Relaxed crystal structures

Ba2CePtO6 (Fm-3m), relaxed in PBE:
{"group": "Fm-3m", "cell": {"a": 8.493}, "sites": [["Ba", "8c", 0.25, 0.25, 0.25], ["Ce", "4a", 0, 0, 0], ["Pt", "4b", 0.5, 0.5, 0.5], ["O", "24e", 0.2611, 0, 0]]}

NaBa2IO6 (Fm-3m), relaxed in PBE:
{"group": "Fm-3m", "cell": {"a": 8.443}, "sites": [["Ba", "8c", 0.25, 0.25, 0.25], ["Na", "4a", 0, 0, 0], ["I", "4b", 0.5, 0.5, 0.5], ["O", "24e", 0.274, 0, 0]]}

BaAu2O4 (I41/a), relaxed in PBE:
{"group": "I4_1/a", "origin": 2, "cell": {"a": 6.549, "c": 10.337}, "sites": [["Ba", "4b", 0, 0.25, 0.625], ["Au", "8c", 0, 0, 0], ["O", "16f", 0.2655, 0.0982, 0.0795]]}

Ba2OsO6 (Fm-3m), relaxed in PBE:
{"group": "Fm-3m", "cell": {"a": 8.292}, "sites": [["Ba", "8c", 0.25, 0.25, 0.25], ["Os", "4a", 0, 0, 0], ["O", "24e", 0.2247, 0, 0]]}

BaHgO2 (R-3m), relaxed in PBE:
{"group": "R-3m", "cell": {"a": 4.177, "c": 19.449}, "sites": [["Hg", "3a", 0, 0, 0], ["Ba", "3b", 0, 0, 0.5], ["O", "6c", 0, 0, 0.1018]]}

BaPtO3 (P63/mmc), relaxed in PBE:
{"group": "P6_3/mmc", "cell": {"a": 5.712, "c": 5.582}, "sites": [["Ba", "2d", "1/3", "2/3", 0.75], ["Pt", "2a", 0, 0, 0], ["O", "6h", 0.1519, 0.3038, 0.25]]}
